Relaxed surfaces of MnTe2 (Fd-3m)

Miller indices refer to the conventional cell with roughly a = 10.8 Å. A slab's termination, or an adsorbate's site, needn't be the most stable one. Unless it was free, the lattice is the bulk crystal's, which may come from another functional.

A (100) slab (8 Mn and 16 Te atoms, net moment 24.5 μB), relaxed in r2SCAN:
24
Lattice="7.8055 0 0 0 7.8055 0 0 0 22.6464" pbc="T T F"
Te 5.854 1.688 6.811
Te 5.854 6.118 6.811
Te 1.951 1.836 7.251
Te 1.951 5.97 7.251
Mn 3.927 0 7.409
Mn 7.782 0 7.409
Mn 1.951 1.943 9.966
Te 0.071 3.903 9.975
Te 3.831 3.903 9.975
Mn 1.951 5.863 9.966
Te 0.064 0 10.095
Te 3.839 0 10.095
Te 5.854 2.016 12.551
Te 5.854 5.79 12.551
Te 1.951 2.023 12.672
Mn 3.911 3.903 12.68
Mn 7.797 3.903 12.68
Te 1.951 5.783 12.672
Mn 5.854 1.927 15.237
Mn 5.854 5.878 15.237
Te 4.018 3.903 15.396
Te 7.69 3.903 15.396
Te 4.166 0 15.836
Te 7.542 0 15.836

A (111) slab (16 Mn and 32 Te atoms, net moment 53.8 μB), relaxed in r2SCAN:
48
Lattice="7.8055 0 0 0 13.5195 0 0 0 27.0263" pbc="T T F"
Mn 1.951 5.632 7.72
Te 5.854 10.958 8.55
Te 1.951 3.215 8.729
Te 4.004 6.891 8.728
Te 7.704 6.891 8.728
Te 4.016 13.414 8.732
Te 7.692 13.414 8.732
Te 5.854 3.391 8.789
Te 1.951 10.237 8.885
Mn 5.854 1.15 10.316
Mn 0.009 4.555 10.262
Mn 3.894 4.555 10.262
Mn 1.951 7.924 10.306
Mn 0.017 11.366 10.453
Mn 3.886 11.366 10.453
Te 3.969 2.331 11.848
Te 7.739 2.331 11.848
Te 1.951 5.676 11.833
Te 5.854 5.545 11.889
Te 0.041 9.105 11.906
Te 3.862 9.105 11.906
Te 1.951 12.397 12.043
Te 5.854 12.502 11.988
Mn 5.854 3.37 13.49
Mn 1.951 10.149 13.536
Te 1.951 1.018 15.038
Te 5.854 1.122 14.984
Te 3.944 4.414 15.12
Te 7.765 4.414 15.12
Te 1.951 7.974 15.137
Te 5.854 7.843 15.193
Te 0.066 11.188 15.178
Te 3.837 11.188 15.178
Mn 3.92 2.154 16.573
Mn 7.788 2.154 16.573
Mn 5.854 5.595 16.72
Mn 1.951 12.37 16.71
Mn 3.912 8.965 16.764
Mn 7.796 8.965 16.764
Te 5.854 3.283 18.141
Te 1.951 10.129 18.237
Te 0.114 0.105 18.294
Te 3.789 0.105 18.294
Te 0.101 6.629 18.299
Te 3.801 6.629 18.299
Te 5.854 10.305 18.298
Te 1.951 2.561 18.476
Mn 5.854 7.888 19.306

A (311) slab (16 Mn and 32 Te atoms, net moment 50.4 μB), relaxed in r2SCAN with the first 16 atoms held:
48
Lattice="7.8055 0 0 -3.9027 12.9439 0 0 0 27.5667" pbc="T T F"
Te 1.951 5.258 12.08
Te 5.854 5.221 12.159
Te 0.062 11.749 12.185
Te 3.841 11.749 12.185
Mn 5.854 0.588 12.978
Te -0.062 2.372 13.77
Te 3.965 2.372 13.77
Te 1.951 8.9 13.797
Te -1.951 8.863 13.876
Mn 5.854 4.119 14.642
Mn 0 10.59 14.642
Mn 3.903 10.59 14.642
Te 1.951 12.318 15.408
Te -0.062 5.865 15.513
Te 3.965 5.865 15.513
Te -1.951 12.281 15.487
Te -1.951 7.981 7.023
Te 1.952 7.766 7.272
Mn -0.036 9.348 8.205
Mn 3.94 9.348 8.206
Te -1.951 11.157 8.331
Mn 1.952 3.212 8.483
Te -0.093 4.794 8.809
Te 3.996 4.795 8.809
Te 1.952 11.078 8.828
Mn 1.952 6.467 9.656
Te 1.952 1.654 10.564
Te 5.854 1.785 10.551
Te 0.078 8.194 10.625
Te 3.825 8.194 10.625
Mn 0.005 3.513 11.29
Mn 3.898 3.513 11.29
Mn 1.951 10.007 11.329
Mn -1.951 7.654 16.319
Te 1.951 3.056 16.891
Te -0.091 9.439 17.138
Te 3.994 9.438 17.138
Te 5.854 3.054 17.206
Mn 0.076 4.735 17.93
Mn 3.826 4.734 17.93
Mn -1.952 11.251 17.913
Te 1.951 6.563 18.45
Te 5.853 6.354 18.736
Te -3.806 12.817 18.921
Te -0.101 12.814 18.929
Mn 1.95 1.653 19.212
Te 0.568 3.62 20.432
Te 3.334 3.619 20.431

A (211) slab (20 Mn and 40 Te atoms, net moment 66 μB), relaxed in r2SCAN with the first 24 atoms held:
60
Lattice="7.8055 0 0 0 19.1194 0 0 0 26.6372" pbc="T T F"
Mn 1.951 0 11.646
Te 1.951 4.704 11.646
Te 5.854 4.755 11.575
Mn 5.854 9.56 11.646
Te 1.951 14.415 11.646
Te 5.854 14.365 11.718
Te 0.062 1.619 12.737
Te 3.841 1.619 12.737
Te 3.965 11.128 12.809
Te 7.744 11.128 12.809
Mn 0 15.933 12.773
Mn 3.903 15.933 12.773
Te 1.951 17.501 13.828
Mn 1.951 3.187 13.9
Te 5.854 8.042 13.9
Mn 5.854 12.746 13.9
Te 5.854 17.45 13.9
Te 1.951 7.992 13.971
Mn 0 9.56 15.026
Mn 3.903 9.56 15.026
Te 3.965 14.365 14.991
Te 7.744 14.365 14.991
Te 0.062 4.755 15.062
Te 3.841 4.755 15.062
Te 1.951 8.283 7.131
Te 5.854 8.096 7.294
Mn 5.854 3.469 7.657
Te 0.116 4.911 8.27
Te 3.787 4.911 8.27
Mn 0.048 9.468 8.506
Mn 3.855 9.468 8.506
Te 1.951 11.211 9.028
Te 5.854 1.529 9.376
Mn 5.854 6.388 9.405
Te 5.854 11.065 9.394
Te 1.951 1.617 9.459
Mn 1.951 16.242 9.815
Mn 3.905 3.187 10.481
Mn 7.803 3.187 10.481
Te 4.024 17.613 10.563
Te 7.685 17.613 10.563
Te 3.977 7.892 10.686
Te 7.731 7.892 10.686
Te 5.854 1.873 15.972
Te 5.854 11.151 16.086
Mn 5.854 15.991 16.088
Mn 1.951 6.366 16.193
Te 1.951 1.819 16.308
Te 1.951 10.272 16.965
Mn 4.012 3.362 17.311
Mn 7.696 3.362 17.311
Te 0.008 7.995 17.302
Te 3.895 7.995 17.302
Te 4.033 17.456 17.299
Te 7.676 17.456 17.299
Mn 5.854 0.048 18.006
Te 5.854 5.35 18.101
Te 1.951 4.733 18.402
Te 4.477 1.821 19.563
Te 7.231 1.821 19.563
